Relaxed structures from a DFT study of CHCHCHC(C)CH adsorbed on Ni-terminated δ-Ni2Si(100) (axes b < a < c)

They can include metastable forms and reference structures, such as a clean host or a free molecule. Learned potentials proposed many of the starting structures, and made any amorphous part.

A slab (C6H4Ni48Si24), relaxed in rev-vdW-DF2 with the first 32 atoms held:
82
Lattice="10.2355 0 0 -0.551 10.2207 0 0 0 22.5" pbc="T T F"
Ni 0.311 1.679 6
Ni 7.85 4.234 6
Ni 5.154 6.789 6
Ni 2.457 9.344 6
Ni 4.737 0.949 6.646
Ni 2.041 3.504 6.646
Ni 9.58 6.059 6.646
Ni 6.883 8.614 6.646
Si 9.008 0.055 6.872
Si 6.311 2.61 6.872
Si 3.615 5.165 6.872
Si 0.918 7.72 6.872
Si 2.542 1.332 7.232
Si -0.155 3.887 7.232
Si 7.384 6.443 7.232
Si 4.687 8.998 7.232
Ni 8.507 2.226 7.459
Ni 5.81 4.782 7.459
Ni 3.114 7.337 7.459
Ni 0.417 9.892 7.459
Ni 6.777 0.401 8.104
Ni 4.081 2.956 8.104
Ni 1.384 5.511 8.104
Ni 8.923 8.067 8.104
Ni 0.762 2.154 8.508
Ni 8.3 4.709 8.508
Ni 5.604 7.264 8.508
Ni 2.907 9.819 8.508
Ni 9.268 0.329 9.154
Ni 6.571 2.884 9.154
Ni 3.874 5.439 9.154
Ni 1.178 7.994 9.154
Si 4.99 1.225 9.327
Si 9.834 6.319 9.258
Si 7.145 8.897 9.344
Si 2.288 3.774 9.451
Si 8.748 2.487 9.787
Si 6.041 5.02 9.795
Si 3.348 7.571 9.784
Si 0.661 10.123 9.76
Ni 7.621 6.703 9.891
Ni 4.932 9.251 9.913
Ni 2.782 1.567 9.982
Ni 0.066 4.159 9.975
Ni 7.201 0.873 10.544
Ni 4.455 3.421 10.538
Ni 9.357 8.537 10.542
Ni 1.832 5.909 10.582
Ni 0.39 1.692 10.96
Ni 5.199 6.84 11.017
Ni 2.506 9.378 11.02
Ni 7.918 4.295 11.093
Ni 9.604 6.134 11.475
Ni 4.791 0.929 11.564
Ni 6.848 8.584 11.573
Ni 1.897 3.458 11.73
Ni 8.584 2.154 12.196
Ni 5.763 4.786 12.197
Si 7.382 6.432 12.219
Ni 3.124 7.299 12.221
Si 0.903 7.709 12.17
Ni 0.36 9.855 12.248
Si 2.691 1.264 12.332
Si 6.353 2.575 12.261
Si 3.499 5.07 12.3
Si 4.668 8.994 12.258
Si 8.354 10.148 12.281
C 0.306 2.552 12.714
Si 9.69 4.218 12.685
Ni 6.755 0.367 12.915
Ni 4.16 2.941 12.868
Ni 8.896 8.013 12.899
Ni 1.317 5.62 13.031
C 1.544 0.736 13.772
C 0.812 1.961 13.954
C -0.142 4.85 14.388
H 1.947 0.22 14.652
H 9.657 5.778 14.773
C 0.767 2.639 15.188
C 0.365 3.962 15.366
H 1.151 2.101 16.059
H 0.438 4.35 16.389

A slab (C6H4Ni48Si24), relaxed in rev-vdW-DF2 with the first 32 atoms held:
82
Lattice="10.2355 0 0 -0.551 10.2207 0 0 0 22.5" pbc="T T F"
Ni 0.311 1.679 6
Ni 7.85 4.234 6
Ni 5.154 6.789 6
Ni 2.457 9.344 6
Ni 4.737 0.949 6.646
Ni 2.041 3.504 6.646
Ni 9.58 6.059 6.646
Ni 6.883 8.614 6.646
Si 9.008 0.055 6.872
Si 6.311 2.61 6.872
Si 3.615 5.165 6.872
Si 0.918 7.72 6.872
Si 2.542 1.332 7.232
Si -0.155 3.887 7.232
Si 7.384 6.443 7.232
Si 4.687 8.998 7.232
Ni 8.507 2.226 7.459
Ni 5.81 4.782 7.459
Ni 3.114 7.337 7.459
Ni 0.417 9.892 7.459
Ni 6.777 0.401 8.104
Ni 4.081 2.956 8.104
Ni 1.384 5.511 8.104
Ni 8.923 8.067 8.104
Ni 0.762 2.154 8.508
Ni 8.3 4.709 8.508
Ni 5.604 7.264 8.508
Ni 2.907 9.819 8.508
Ni 9.268 0.329 9.154
Ni 6.571 2.884 9.154
Ni 3.874 5.439 9.154
Ni 1.178 7.994 9.154
Si 4.998 1.219 9.345
Si 2.307 3.782 9.345
Si 9.838 6.329 9.276
Si 7.14 8.895 9.33
Si 8.74 2.472 9.786
Si 6.028 5.025 9.788
Si 3.334 7.583 9.781
Si 0.667 10.113 9.781
Ni 2.779 1.584 9.927
Ni 0.091 4.127 9.896
Ni 7.606 6.699 9.883
Ni 4.929 9.243 9.961
Ni 7.209 0.85 10.526
Ni 4.499 3.4 10.541
Ni 1.793 5.995 10.597
Ni 9.362 8.488 10.575
Ni 0.356 1.663 11.044
Ni 5.184 6.848 11.02
Ni 7.838 4.254 11.054
Ni 2.606 9.43 11.08
Ni 9.478 5.972 11.442
Ni 4.792 1.003 11.591
Ni 2 3.492 11.573
Ni 6.92 8.623 11.573
Ni 8.493 2.205 12.215
Si -0.182 3.811 12.204
Ni 5.744 4.782 12.237
Si 7.296 6.458 12.209
Ni 0.473 9.852 12.228
Si 8.464 10.214 12.239
Si 2.575 1.369 12.26
Si 3.505 5.057 12.25
Ni 3.102 7.258 12.281
Si 4.816 9.096 12.305
Si 6.267 2.603 12.352
Si 0.616 7.454 12.359
C 1.923 8.761 12.807
Ni 6.874 0.462 12.909
Ni 4.052 2.95 12.94
Ni 1.234 5.381 13.008
Ni 8.808 7.986 13.038
C 4.069 8.359 13.832
C 2.67 8.47 14.018
C 0.085 6.829 14.14
H 9.539 6.116 14.424
H 4.682 7.889 14.611
C 2.011 8.039 15.233
C 0.844 7.324 15.268
H 2.556 8.206 16.165
H 0.489 7.014 16.258

A slab (C6H4Ni48Si24), relaxed in rev-vdW-DF2 with the first 32 atoms held:
82
Lattice="10.2355 0 0 -0.551 10.2207 0 0 0 22.5" pbc="T T F"
Ni 0.311 1.679 6
Ni 7.85 4.234 6
Ni 5.154 6.789 6
Ni 2.457 9.344 6
Ni 4.737 0.949 6.646
Ni 2.041 3.504 6.646
Ni 9.58 6.059 6.646
Ni 6.883 8.614 6.646
Si 9.008 0.055 6.872
Si 6.311 2.61 6.872
Si 3.615 5.165 6.872
Si 0.918 7.72 6.872
Si 2.542 1.332 7.232
Si -0.155 3.887 7.232
Si 7.384 6.443 7.232
Si 4.687 8.998 7.232
Ni 8.507 2.226 7.459
Ni 5.81 4.782 7.459
Ni 3.114 7.337 7.459
Ni 0.417 9.892 7.459
Ni 6.777 0.401 8.104
Ni 4.081 2.956 8.104
Ni 1.384 5.511 8.104
Ni 8.923 8.067 8.104
Ni 0.762 2.154 8.508
Ni 8.3 4.709 8.508
Ni 5.604 7.264 8.508
Ni 2.907 9.819 8.508
Ni 9.268 0.329 9.154
Ni 6.571 2.884 9.154
Ni 3.874 5.439 9.154
Ni 1.178 7.994 9.154
Si 2.284 3.76 9.27
Si 5.001 1.216 9.354
Si 9.831 6.324 9.368
Si 7.136 8.889 9.359
Si 3.36 7.609 9.727
Si 8.75 2.464 9.781
Si 6.056 5.031 9.781
Si 0.651 10.13 9.773
Ni 2.791 1.582 9.949
Ni 7.615 6.684 9.937
Ni 4.923 9.256 9.949
Ni 0.095 4.136 9.972
Ni 7.192 0.85 10.54
Ni 9.3 8.484 10.504
Ni 4.546 3.375 10.551
Ni 1.824 6.017 10.562
Ni 0.402 1.744 11.005
Ni 7.885 4.254 11.05
Ni 5.148 6.861 11.042
Ni 2.498 9.312 11.108
Ni 2.133 3.515 11.519
Ni 4.684 0.982 11.599
Ni 9.6 5.921 11.616
Ni 6.856 8.587 11.597
Si 3.649 5.227 11.85
Si 0.859 7.706 12.021
Ni 0.295 9.846 12.139
Ni 8.523 2.163 12.202
Si 6.298 2.559 12.202
Ni 5.811 4.772 12.228
Si 2.45 1.19 12.268
Si 7.394 6.412 12.264
Si 4.666 9.011 12.276
Si -0.077 3.743 12.384
Si 8.34 10.168 12.357
Ni 3.138 7.332 12.584
Ni 6.72 0.392 12.902
Ni 8.918 7.981 12.87
Ni 4.122 3.043 12.992
Ni 1.463 5.662 12.984
C 1.454 3.865 13.429
C 2.824 1.822 13.968
C 2.469 3.209 14.215
C 2.589 6.258 14.36
H 3.335 1.244 14.747
H 2.443 7.262 14.804
C 3.397 3.985 15.008
C 3.374 5.391 15.122
H 4.08 3.426 15.655
H 4.035 5.82 15.886

A slab (C6H4Ni48Si24), relaxed in rev-vdW-DF2 with the first 32 atoms held:
82
Lattice="10.2355 0 0 -0.551 10.2207 0 0 0 22.5" pbc="T T F"
Ni 0.311 1.679 6
Ni 7.85 4.234 6
Ni 5.154 6.789 6
Ni 2.457 9.344 6
Ni 4.737 0.949 6.646
Ni 2.041 3.504 6.646
Ni 9.58 6.059 6.646
Ni 6.883 8.614 6.646
Si 9.008 0.055 6.872
Si 6.311 2.61 6.872
Si 3.615 5.165 6.872
Si 0.918 7.72 6.872
Si 2.542 1.332 7.232
Si -0.155 3.887 7.232
Si 7.384 6.443 7.232
Si 4.687 8.998 7.232
Ni 8.507 2.226 7.459
Ni 5.81 4.782 7.459
Ni 3.114 7.337 7.459
Ni 0.417 9.892 7.459
Ni 6.777 0.401 8.104
Ni 4.081 2.956 8.104
Ni 1.384 5.511 8.104
Ni 8.923 8.067 8.104
Ni 0.762 2.154 8.508
Ni 8.3 4.709 8.508
Ni 5.604 7.264 8.508
Ni 2.907 9.819 8.508
Ni 9.268 0.329 9.154
Ni 6.571 2.884 9.154
Ni 3.874 5.439 9.154
Ni 1.178 7.994 9.154
Si 4.97 1.208 9.278
Si 2.28 3.783 9.317
Si 7.157 8.87 9.347
Si 9.83 6.335 9.363
Si 8.763 2.478 9.749
Si 6.052 5.039 9.748
Si 3.349 7.601 9.801
Si 0.656 10.133 9.784
Ni 2.774 1.597 9.939
Ni 0.065 4.144 9.941
Ni 4.944 9.255 9.898
Ni 7.615 6.69 9.967
Ni 1.777 5.987 10.523
Ni 9.364 8.489 10.54
Ni 7.301 0.805 10.572
Ni 4.47 3.469 10.553
Ni 7.873 4.252 11.037
Ni 0.283 1.699 11.055
Ni 5.179 6.707 11.105
Ni 2.563 9.49 11.063
Ni 4.778 1.06 11.505
Ni 1.965 3.46 11.527
Ni 9.534 6.011 11.604
Ni 6.808 8.579 11.593
Si 6.449 2.618 11.704
Si 3.526 5.18 12.071
Si 8.425 10.149 12.149
Ni 3.042 7.385 12.212
Si 4.65 9.031 12.202
Ni 0.429 9.841 12.209
Si 2.558 1.316 12.332
Si -0.177 3.848 12.298
Si 7.322 6.374 12.298
Si 0.8 7.613 12.325
Ni 5.76 4.649 12.505
Ni 8.568 2.141 12.566
Ni 1.368 5.45 12.876
Ni 8.84 8.007 12.899
Ni 6.78 0.39 13.004
Ni 3.85 3.104 13.027
C 5.609 2.956 13.464
C 3.136 1.775 14.249
C 7.67 1.76 14.19
C 6.243 1.972 14.306
H 2.136 1.925 14.688
C 4.021 1.065 15.095
C 5.419 1.077 15.09
H 8.188 1.314 15.053
H 5.941 0.42 15.791
H 3.565 0.457 15.887

A slab (C6H4Ni48Si24), relaxed in rev-vdW-DF2 with the first 32 atoms held:
82
Lattice="10.2355 0 0 -0.551 10.2207 0 0 0 22.5" pbc="T T F"
Ni 0.311 1.679 6
Ni 7.85 4.234 6
Ni 5.154 6.789 6
Ni 2.457 9.344 6
Ni 4.737 0.949 6.646
Ni 2.041 3.504 6.646
Ni 9.58 6.059 6.646
Ni 6.883 8.614 6.646
Si 9.008 0.055 6.872
Si 6.311 2.61 6.872
Si 3.615 5.165 6.872
Si 0.918 7.72 6.872
Si 2.542 1.332 7.232
Si -0.155 3.887 7.232
Si 7.384 6.443 7.232
Si 4.687 8.998 7.232
Ni 8.507 2.226 7.459
Ni 5.81 4.782 7.459
Ni 3.114 7.337 7.459
Ni 0.417 9.892 7.459
Ni 6.777 0.401 8.104
Ni 4.081 2.956 8.104
Ni 1.384 5.511 8.104
Ni 8.923 8.067 8.104
Ni 0.762 2.154 8.508
Ni 8.3 4.709 8.508
Ni 5.604 7.264 8.508
Ni 2.907 9.819 8.508
Ni 9.268 0.329 9.154
Ni 6.571 2.884 9.154
Ni 3.874 5.439 9.154
Ni 1.178 7.994 9.154
Si 4.99 1.222 9.324
Si 2.302 3.771 9.322
Si 9.838 6.332 9.343
Si 7.14 8.889 9.335
Si 8.737 2.462 9.79
Si 6.034 5.025 9.79
Si 3.333 7.574 9.781
Si 0.647 10.127 9.781
Ni 0.077 4.129 9.911
Ni 7.614 6.69 9.918
Ni 4.928 9.244 9.934
Ni 2.764 1.58 9.961
Ni 1.776 5.936 10.522
Ni 9.336 8.496 10.53
Ni 7.185 0.866 10.565
Ni 4.522 3.387 10.565
Ni 7.889 4.281 11.036
Ni 2.506 9.384 11.038
Ni 0.362 1.704 11.075
Ni 5.185 6.842 11.062
Ni 2.05 3.489 11.538
Ni 4.668 0.896 11.555
Ni 9.544 6.033 11.576
Ni 6.868 8.622 11.559
Si 8.993 0 12.18
Ni 8.478 2.207 12.231
Si -0.166 3.857 12.224
Ni 5.78 4.757 12.238
Si 3.546 5.103 12.211
Si 7.346 6.438 12.239
Ni 3.027 7.274 12.18
Ni 0.4 9.806 12.2
Si 6.26 2.568 12.279
Si 0.816 7.608 12.323
Si 4.634 8.9 12.269
Si 2.444 1.289 12.388
Ni 1.337 5.448 12.898
Ni 8.862 8.03 12.901
Ni 6.846 0.336 12.998
Ni 3.989 2.929 12.986
C 5.172 1.414 13.369
C 4.981 9.37 14.053
C 2.611 2.027 14.179
H 1.695 2.606 14.35
C 5.033 0.437 14.411
H 5.201 8.623 14.823
C 3.149 1.508 15.413
C 4.292 0.767 15.594
H 2.53 1.681 16.302
H 4.505 0.288 16.55
